Relaxed point defects in CoNi3Si4 (P21/m)

Each is one defect in a periodic cell, named by the atoms that it adds and removes. Nearby atoms may have rearranged, and its site needn't be the most stable one. Unless it was free, the lattice is the bulk crystal's, which may come from another functional.

One interstitial S atom (Co12Ni36SSi48), relaxed in r2SCAN with the lattice free:
97
Lattice="5.0863 0.0001 11.2974 15.3154 0.0001 11.2966 5.058 9.9481 22.5952" pbc="T T T"
Ni 2.621 0.855 6.725
Ni 5.127 0.903 7.37
Si 8.642 0.856 8.899
Co 5.1 2.558 9.554
Si 5.964 0.846 10.833
Si 11.155 0.85 10.897
Si 4.248 2.501 11.753
Si 9.363 2.47 11.752
Ni 7.705 0.84 12.373
Ni 12.843 0.837 12.375
Co 15.377 0.839 13.029
Co 10.279 0.838 13.058
Co 5.164 4.133 13.059
Si 6.714 2.479 13.626
Si 11.828 2.493 13.626
Si 8.607 0.824 14.538
Si 13.724 0.833 14.54
Si 8.609 4.139 14.54
Ni 10.193 2.499 15.175
Ni 5.08 5.804 15.207
Ni 7.636 2.468 15.826
Ni 12.75 2.503 15.826
Si 11.148 0.852 16.443
Si 6.034 4.12 16.443
Si 16.273 0.817 16.466
Si 11.158 4.155 16.467
Si 9.333 2.487 17.326
Si 14.447 2.485 17.326
Ni 12.848 0.955 17.951
Ni 7.734 4.017 17.951
Ni 12.822 4.117 18.022
Ni 15.392 0.832 18.652
Ni 10.278 4.139 18.652
Ni 5.149 7.46 18.673
Si 6.683 5.521 19.156
Si 16.968 2.447 19.36
Si 11.854 2.524 19.361
Si 8.614 4.115 20.197
Si 18.913 0.836 20.313
Si 13.798 4.135 20.313
Si 6.912 7.46 20.294
Co 15.301 2.414 20.851
Co 10.203 5.709 20.853
Ni 12.741 2.466 21.526
Ni 17.856 2.505 21.526
Ni 12.758 5.81 21.528
Ni 7.598 5.658 21.56
Si 16.165 4.125 22.13
Si 11.127 4.122 22.195
Si 9.336 5.768 23.089
Si 14.432 5.787 23.084
Ni 12.815 4.134 23.673
Ni 17.906 4.131 23.67
Ni 7.713 7.46 23.694
Ni 12.806 7.46 23.69
Co 15.349 4.132 24.327
Co 10.24 7.46 24.321
Si 11.788 5.793 24.922
Si 16.907 5.787 24.939
Si 6.678 9.132 24.94
Si 18.807 4.147 25.835
Si 8.585 7.46 25.857
Si 13.656 7.46 25.879
Ni 20.394 2.472 26.472
Ni 15.268 5.806 26.496
Ni 10.167 9.115 26.505
Ni 12.707 5.776 27.146
Ni 12.707 9.143 27.146
Ni 17.848 5.795 27.152
Ni 7.619 9.125 27.153
Si 16.26 7.46 27.745
Si 11.123 7.46 27.766
Si 14.371 5.791 28.663
Si 19.503 5.781 28.699
Si 9.274 9.138 28.7
Si 14.371 9.128 28.663
Ni 12.739 7.46 29.329
Ni 17.899 7.46 29.338
Ni 15.365 7.46 29.909
Ni 20.414 4.069 29.965
Si 11.769 9.399 30.454
Si 16.989 5.749 30.637
Si 16.989 9.171 30.637
Si 18.781 7.46 31.524
S 14.234 7.46 31.68
Co 20.445 5.915 32.145
Co 10.216 9.004 32.146
Co 15.289 9.211 32.151
Ni 17.844 9.11 32.825
Ni 12.684 9.261 32.858
Si 16.213 7.46 33.463
Si 21.225 7.46 33.684
Si 19.518 9.133 34.382
Si 14.423 9.152 34.387
Co 20.423 7.46 35.713
Si 16.874 9.126 36.22
Ni 20.354 9.114 37.794
